Relaxed structures: P63/mmc CrSb(10-11) on P63/mmc BN(0001)

3 cells of CrSb(10-11) on 15 of BN(0001), with [01-1-1] along [7-5-20]; the film is strained by +0.2% and −1.1% in the plane and +0.5% along its normal. The learned potential PET-MAD placed the film on the substrate, for up to three pairs of terminations. DFT then relaxed up to 6 Å on each side of the interface, with the rest of the substrate held and the rest of the film rigid, and the same atoms of each slab alone.

The interface (90 B, 24 Cr, 90 N and 24 Sb atoms), relaxed in r2SCAN+rVV10:
228
Lattice="-2.5023 8.6682 0 -8.758 -2.1671 0 0 0 43.2" pbc="T T F"
N -7.49 -1.444 6.857
B -8.741 -0.722 6.857
B -6.239 -0.722 6.857
B -3.737 -0.722 6.857
N -8.741 0.723 6.857
N -6.239 0.723 6.857
N -3.737 0.723 6.857
N -1.235 0.723 6.857
B -7.49 1.445 6.857
B -4.988 1.445 6.857
B -2.486 1.445 6.857
N -9.993 2.89 6.857
N -7.49 2.89 6.857
N -4.988 2.89 6.857
N -2.486 2.89 6.857
B -8.741 3.612 6.857
B -6.239 3.612 6.857
B -3.737 3.612 6.857
B -1.234 3.612 6.857
N -8.741 5.057 6.857
N -6.239 5.057 6.857
N -3.737 5.057 6.857
B -9.992 5.779 6.857
B -7.49 5.779 6.857
B -4.988 5.779 6.857
B -2.486 5.779 6.857
N -7.49 7.224 6.857
N -4.988 7.224 6.857
N -2.486 7.224 6.857
B -3.737 7.946 6.857
B -7.516 -1.454 10.18
N -8.768 -0.732 10.18
N -6.265 -0.732 10.18
N -3.763 -0.732 10.18
B -8.768 0.713 10.18
B -6.265 0.713 10.18
B -3.763 0.713 10.18
B -1.261 0.713 10.18
N -7.517 1.436 10.18
N -5.014 1.436 10.18
N -2.512 1.436 10.18
B -10.019 2.88 10.18
B -7.516 2.88 10.18
B -5.014 2.88 10.18
B -2.512 2.88 10.18
N -8.768 3.603 10.18
N -6.265 3.603 10.18
N -3.763 3.603 10.18
N -1.261 3.603 10.18
B -8.768 5.047 10.18
B -6.265 5.047 10.18
B -3.763 5.047 10.18
N -10.019 5.77 10.18
N -7.517 5.77 10.18
N -5.014 5.77 10.18
N -2.512 5.77 10.18
B -7.516 7.214 10.18
B -5.014 7.214 10.18
B -2.512 7.214 10.18
N -3.763 7.937 10.18
N -7.507 -1.445 13.549
B -8.758 -0.722 13.549
B -6.256 -0.722 13.549
B -3.753 -0.722 13.549
N -8.758 0.722 13.549
N -6.256 0.722 13.549
N -3.753 0.722 13.549
N -1.251 0.722 13.549
B -7.507 1.445 13.549
B -5.005 1.445 13.549
B -2.502 1.445 13.549
N -10.009 2.889 13.549
N -7.507 2.889 13.549
N -5.005 2.889 13.549
N -2.502 2.889 13.549
B -8.758 3.612 13.549
B -6.256 3.612 13.549
B -3.753 3.612 13.549
B -1.251 3.612 13.549
N -8.758 5.056 13.549
N -6.256 5.056 13.549
N -3.753 5.056 13.549
B -10.009 5.779 13.549
B -7.507 5.779 13.549
B -5.005 5.779 13.549
B -2.502 5.779 13.549
N -7.507 7.223 13.549
N -5.005 7.223 13.549
N -2.502 7.223 13.549
B -3.753 7.946 13.549
B -7.507 -1.445 16.784
N -8.758 -0.722 16.784
N -6.256 -0.722 16.784
N -3.753 -0.722 16.784
B -8.758 0.722 16.784
B -6.256 0.722 16.784
B -3.753 0.722 16.784
B -1.251 0.722 16.784
N -7.507 1.445 16.784
N -5.005 1.445 16.784
N -2.502 1.445 16.784
B -10.009 2.889 16.784
B -7.507 2.889 16.784
B -5.005 2.889 16.784
B -2.502 2.889 16.784
N -8.758 3.612 16.784
N -6.256 3.612 16.784
N -3.753 3.612 16.784
N -1.251 3.612 16.784
B -8.758 5.056 16.784
B -6.256 5.056 16.784
B -3.753 5.056 16.784
N -10.009 5.779 16.784
N -7.507 5.779 16.784
N -5.005 5.779 16.784
N -2.502 5.779 16.784
B -7.507 7.223 16.784
B -5.005 7.223 16.784
B -2.502 7.223 16.784
N -3.753 7.946 16.784
N -7.41 -1.503 20.048
B -8.661 -0.781 20.05
B -3.658 -0.78 20.049
N -3.657 0.664 20.049
N -1.154 0.664 20.049
B -2.406 1.386 20.049
N -9.912 2.831 20.048
N -2.406 2.83 20.046
N -8.661 4.997 20.048
N -3.657 4.998 20.048
B -9.912 5.72 20.049
B -4.908 5.72 20.05
B -2.405 5.72 20.049
N -7.41 7.165 20.046
N -4.908 7.165 20.049
B -3.657 7.887 20.046
B -6.159 -0.781 20.052
N -8.661 0.664 20.052
N -6.159 0.665 20.06
B -7.411 1.386 20.056
B -4.908 1.387 20.058
N -7.41 2.831 20.063
N -4.908 2.832 20.06
B -8.662 3.553 20.053
B -6.159 3.554 20.055
B -3.656 3.554 20.051
B -1.155 3.553 20.051
N -6.159 4.998 20.052
B -7.411 5.72 20.051
N -2.406 7.165 20.051
N -1.097 3.513 23.238
N -7.352 5.681 23.239
B -7.347 -1.548 23.293
N -8.599 -0.821 23.291
N -6.1 -0.82 23.29
N -3.599 -0.821 23.28
B -8.618 0.623 23.343
B -3.595 0.623 23.322
B -1.098 0.638 23.345
N -4.847 1.346 23.345
N -2.346 1.347 23.281
B -9.853 2.787 23.31
B -2.345 2.79 23.268
N -3.597 3.515 23.289
B -8.598 4.958 23.31
B -6.104 4.976 23.344
B -3.592 4.958 23.292
N -9.849 5.68 23.284
N -4.845 5.683 23.29
N -2.344 5.677 23.283
B -7.35 7.124 23.268
B -4.861 7.125 23.344
B -6.086 0.617 23.395
B -4.835 2.784 23.395
N -8.6 3.511 23.362
B -2.33 7.116 23.353
N -3.595 7.849 23.443
N -7.354 1.34 23.509
B -7.361 2.799 23.483
N -6.093 3.523 23.509
Cr -7.5 0.574 25.797
Cr -5.506 4.021 25.797
Cr -3.398 7.729 25.764
Sb -3 0.275 26.974
Sb -9.667 1.715 26.957
Sb -7.579 5.327 26.957
Cr -5.554 -0.674 27.286
Cr -3.458 2.963 27.284
Cr -10.167 4.413 27.257
Sb -8.14 -1.548 27.398
Sb -3.992 5.64 27.399
Sb -5.975 1.992 27.515
Cr -1.473 1.805 28.725
Cr -8.136 3.239 28.702
Cr -6.066 6.856 28.725
Sb -5.619 -0.619 30.079
Sb -3.535 2.989 30.078
Sb -10.201 4.432 30.064
Cr -8.218 -1.526 30.206
Cr -4.05 5.693 30.206
Cr -6.136 2.085 30.252
Sb -2.057 -0.27 30.483
Sb -8.731 1.178 30.486
Sb -6.648 4.786 30.485
Cr -4.155 0.941 31.769
Cr -2.069 4.553 31.769
Cr -8.742 5.997 31.769
Sb -8.352 -1.452 33.031
Sb -6.267 2.16 33.031
Sb -4.181 5.772 33.031
Cr -2.185 -0.196 33.284
Cr -8.858 1.248 33.284
Cr -6.772 4.86 33.284
Sb -4.776 -1.108 33.536
Sb -2.691 2.503 33.536
Sb -9.363 3.948 33.536
Cr -6.888 0.111 34.799
Cr -4.803 3.723 34.799
Cr -2.717 7.335 34.799
Sb -2.327 -0.114 36.061
Sb -9 1.33 36.061
Sb -6.914 4.942 36.061
Cr -4.918 -1.026 36.313
Cr -2.833 2.586 36.313
Cr -9.505 4.03 36.313
Sb -5.424 1.674 36.566
Sb -3.339 5.285 36.566
Sb -10.011 6.73 36.566

The strained slab of P63/mmc CrSb(10-11) alone (24 Cr and 24 Sb atoms), relaxed in r2SCAN+rVV10:
48
Lattice="-2.5023 8.6682 0 -8.758 -2.1671 0 0 0 24" pbc="T T F"
Cr -7.23 0.313 6.681
Cr -5.145 3.925 6.681
Cr -3.06 7.536 6.681
Sb -2.655 0.079 7.796
Sb -9.328 1.524 7.796
Sb -7.243 5.136 7.796
Cr -5.209 -0.854 8.148
Cr -3.123 2.757 8.148
Cr -9.796 4.202 8.148
Sb -7.776 -1.78 8.294
Sb -5.69 1.832 8.294
Sb -3.605 5.443 8.294
Cr -1.127 1.605 9.564
Cr -7.8 3.05 9.564
Cr -5.715 6.661 9.564
Sb -5.277 -0.815 10.933
Sb -3.192 2.797 10.933
Sb -9.865 4.242 10.933
Cr -7.879 -1.721 11.087
Cr -5.794 1.891 11.087
Cr -3.708 5.503 11.087
Sb -8.397 0.987 11.345
Sb -6.312 4.598 11.345
Sb -4.227 8.21 11.345
Cr -3.82 0.751 12.631
Cr -1.734 4.363 12.631
Cr -8.407 5.808 12.631
Sb -8.017 -1.641 13.893
Sb -5.931 1.971 13.893
Sb -3.846 5.583 13.893
Cr -1.85 -0.386 14.146
Cr -8.523 1.059 14.146
Cr -6.437 4.671 14.146
Sb -2.356 2.314 14.398
Sb -9.028 3.759 14.398
Sb -6.943 7.37 14.398
Cr -6.553 -0.078 15.661
Cr -4.468 3.533 15.661
Cr -2.382 7.145 15.661
Sb -1.992 -0.304 16.923
Sb -8.665 1.141 16.923
Sb -6.579 4.753 16.923
Cr -2.498 2.396 17.175
Cr -9.17 3.841 17.175
Cr -7.085 7.453 17.175
Sb -5.089 1.484 17.428
Sb -3.003 5.096 17.428
Sb -9.676 6.541 17.428

The interface (90 B, 24 Cr, 90 N and 24 Sb atoms), relaxed in r2SCAN+rVV10:
228
Lattice="-2.5023 8.6682 0 -8.758 -2.1671 0 0 0 44.8" pbc="T T F"
N -7.49 -1.444 6.982
B -8.741 -0.722 6.982
B -6.239 -0.722 6.982
B -3.737 -0.722 6.982
N -8.741 0.723 6.982
N -6.239 0.723 6.982
N -3.737 0.723 6.982
N -1.235 0.723 6.982
B -7.49 1.445 6.982
B -4.988 1.445 6.982
B -2.486 1.445 6.982
N -9.993 2.89 6.982
N -7.49 2.89 6.982
N -4.988 2.89 6.982
N -2.486 2.89 6.982
B -8.741 3.612 6.982
B -6.239 3.612 6.982
B -3.737 3.612 6.982
B -1.234 3.612 6.982
N -8.741 5.057 6.982
N -6.239 5.057 6.982
N -3.737 5.057 6.982
B -9.992 5.779 6.982
B -7.49 5.779 6.982
B -4.988 5.779 6.982
B -2.486 5.779 6.982
N -7.49 7.224 6.982
N -4.988 7.224 6.982
N -2.486 7.224 6.982
B -3.737 7.946 6.982
B -7.516 -1.454 10.305
N -8.768 -0.732 10.305
N -6.265 -0.732 10.305
N -3.763 -0.732 10.305
B -8.768 0.713 10.305
B -6.265 0.713 10.305
B -3.763 0.713 10.305
B -1.261 0.713 10.305
N -7.517 1.436 10.305
N -5.014 1.436 10.305
N -2.512 1.436 10.305
B -10.019 2.88 10.305
B -7.516 2.88 10.305
B -5.014 2.88 10.305
B -2.512 2.88 10.305
N -8.768 3.603 10.305
N -6.265 3.603 10.305
N -3.763 3.603 10.305
N -1.261 3.603 10.305
B -8.768 5.047 10.305
B -6.265 5.047 10.305
B -3.763 5.047 10.305
N -10.019 5.77 10.305
N -7.517 5.77 10.305
N -5.014 5.77 10.305
N -2.512 5.77 10.305
B -7.516 7.214 10.305
B -5.014 7.214 10.305
B -2.512 7.214 10.305
N -3.763 7.937 10.305
N -7.507 -1.445 13.674
B -8.758 -0.722 13.674
B -6.256 -0.722 13.674
B -3.753 -0.722 13.674
N -8.758 0.722 13.674
N -6.256 0.722 13.674
N -3.753 0.722 13.674
N -1.251 0.722 13.674
B -7.507 1.445 13.674
B -5.005 1.445 13.674
B -2.502 1.445 13.674
N -10.009 2.889 13.674
N -7.507 2.889 13.674
N -5.005 2.889 13.674
N -2.502 2.889 13.674
B -8.758 3.612 13.674
B -6.256 3.612 13.674
B -3.753 3.612 13.674
B -1.251 3.612 13.674
N -8.758 5.056 13.674
N -6.256 5.056 13.674
N -3.753 5.056 13.674
B -10.009 5.779 13.674
B -7.507 5.779 13.674
B -5.005 5.779 13.674
B -2.502 5.779 13.674
N -7.507 7.223 13.674
N -5.005 7.223 13.674
N -2.502 7.223 13.674
B -3.753 7.946 13.674
B -7.507 -1.445 16.91
N -8.758 -0.722 16.91
N -6.256 -0.722 16.91
N -3.753 -0.722 16.91
B -8.758 0.722 16.91
B -6.256 0.722 16.91
B -3.753 0.722 16.91
B -1.251 0.722 16.91
N -7.507 1.445 16.91
N -5.005 1.445 16.91
N -2.502 1.445 16.91
B -10.009 2.889 16.91
B -7.507 2.889 16.91
B -5.005 2.889 16.91
B -2.502 2.889 16.91
N -8.758 3.612 16.91
N -6.256 3.612 16.91
N -3.753 3.612 16.91
N -1.251 3.612 16.91
B -8.758 5.056 16.91
B -6.256 5.056 16.91
B -3.753 5.056 16.91
N -10.009 5.779 16.91
N -7.507 5.779 16.91
N -5.005 5.779 16.91
N -2.502 5.779 16.91
B -7.507 7.223 16.91
B -5.005 7.223 16.91
B -2.502 7.223 16.91
N -3.753 7.946 16.91
N -7.503 -1.446 20.173
B -8.754 -0.723 20.17
B -6.252 -0.722 20.17
B -3.749 -0.725 20.17
N -8.757 0.721 20.17
N -6.253 0.723 20.172
N -3.75 0.719 20.173
N -1.246 0.719 20.17
B -7.506 1.444 20.171
B -5.001 1.444 20.169
B -2.498 1.442 20.17
N -10.005 2.887 20.172
N -7.503 2.888 20.169
N -5.002 2.888 20.173
N -2.5 2.887 20.172
B -8.754 3.61 20.172
B -6.253 3.611 20.171
B -3.751 3.609 20.171
B -1.249 3.609 20.171
N -8.756 5.056 20.172
N -6.254 5.055 20.17
N -3.751 5.054 20.173
B -10.008 5.778 20.17
B -7.504 5.779 20.171
B -5.003 5.777 20.17
B -2.498 5.776 20.169
N -7.503 7.224 20.172
N -5.001 7.222 20.17
N -2.499 7.22 20.172
B -3.75 7.942 20.17
N -8.753 -0.719 23.443
N -3.751 -0.725 23.449
B -8.753 0.725 23.437
B -1.246 0.725 23.435
N -7.501 1.447 23.412
B -7.502 2.892 23.426
N -8.757 3.607 23.448
N -6.251 3.614 23.428
B -6.25 5.058 23.441
N -4.999 5.781 23.432
B -4.999 7.226 23.428
N -3.747 7.947 23.409
B -7.503 -1.442 23.459
N -6.249 -0.723 23.47
B -6.254 0.723 23.46
B -3.751 0.718 23.471
N -5.001 1.447 23.5
N -2.501 1.439 23.453
B -10.005 2.882 23.47
B -5.002 2.893 23.461
B -2.498 2.884 23.465
N -3.748 3.611 23.461
N -1.249 3.607 23.455
B -8.754 5.052 23.466
B -3.75 5.057 23.46
N -10.005 5.78 23.474
N -7.504 5.774 23.458
N -2.496 5.78 23.496
B -7.502 7.217 23.465
B -2.499 7.226 23.459
Sb -7.575 0.901 26.941
Sb -5.486 4.513 26.935
Sb -3.404 8.128 26.943
Cr -4.907 1.767 27.076
Cr -2.819 5.384 27.077
Cr -9.494 6.826 27.082
Sb -4.41 -0.926 27.279
Sb -2.328 2.69 27.28
Sb -8.996 4.132 27.278
Cr -8.993 -0.685 28.607
Cr -6.908 2.926 28.605
Cr -4.823 6.537 28.605
Sb -4.805 1.711 29.85
Sb -2.719 5.324 29.851
Sb -9.393 6.768 29.854
Cr -4.305 -0.985 30.081
Cr -2.222 2.628 30.082
Cr -8.892 4.071 30.081
Sb -1.719 -0.07 30.341
Sb -8.392 1.375 30.341
Sb -6.305 4.986 30.341
Cr -6.276 0.154 31.603
Cr -4.19 3.764 31.602
Cr -10.865 5.21 31.604
Sb -2.086 2.55 32.869
Sb -8.758 3.994 32.869
Sb -6.673 7.606 32.869
Cr -1.58 -0.15 33.121
Cr -8.253 1.294 33.121
Cr -6.167 4.906 33.121
Sb -7.747 -1.405 33.373
Sb -5.662 2.206 33.373
Sb -3.576 5.818 33.373
Cr -3.55 0.987 34.636
Cr -1.464 4.599 34.636
Cr -8.137 6.043 34.636
Sb -1.438 -0.232 35.898
Sb -8.111 1.212 35.898
Sb -6.025 4.824 35.898
Cr -7.605 -1.488 36.151
Cr -5.519 2.124 36.151
Cr -3.434 5.736 36.151
Sb -5.014 -0.576 36.403
Sb -2.929 3.036 36.403
Sb -9.601 4.481 36.403
Cr -0.817 1.817 37.665
Cr -7.489 3.261 37.665
Cr -5.404 6.873 37.665

The strained slab of P63/mmc CrSb(10-11) alone (24 Cr and 24 Sb atoms), relaxed in r2SCAN+rVV10:
48
Lattice="-2.5023 8.6682 0 -8.758 -2.1671 0 0 0 24" pbc="T T F"
Sb -7.554 0.89 6.663
Sb -5.469 4.501 6.663
Sb -3.384 8.113 6.663
Cr -4.893 1.761 6.878
Cr -2.808 5.373 6.878
Cr -9.481 6.818 6.878
Sb -4.407 -0.927 7.047
Sb -2.322 2.684 7.047
Sb -8.994 4.129 7.047
Cr -8.976 -0.698 8.351
Cr -6.891 2.914 8.351
Cr -4.805 6.526 8.351
Sb -4.795 1.704 9.63
Sb -2.709 5.316 9.63
Sb -9.382 6.761 9.63
Cr -4.294 -0.993 9.844
Cr -2.208 2.619 9.844
Cr -8.881 4.064 9.844
Sb -1.705 -0.08 10.095
Sb -8.377 1.365 10.095
Sb -6.292 4.977 10.095
Cr -6.265 0.145 11.37
Cr -4.18 3.757 11.37
Cr -10.853 5.202 11.37
Sb -2.071 2.54 12.631
Sb -8.744 3.984 12.631
Sb -6.658 7.596 12.631
Cr -1.565 -0.16 12.884
Cr -8.238 1.284 12.884
Cr -6.153 4.896 12.884
Sb -7.732 -1.415 13.136
Sb -5.647 2.196 13.136
Sb -3.562 5.808 13.136
Cr -3.535 0.977 14.398
Cr -1.45 4.589 14.398
Cr -8.123 6.034 14.398
Sb -1.423 -0.242 15.661
Sb -8.096 1.202 15.661
Sb -6.01 4.814 15.661
Cr -7.59 -1.497 15.913
Cr -5.505 2.114 15.913
Cr -3.42 5.726 15.913
Sb -4.999 -0.586 16.166
Sb -2.914 3.026 16.166
Sb -9.586 4.471 16.166
Cr -0.802 1.807 17.428
Cr -7.475 3.252 17.428
Cr -5.389 6.863 17.428
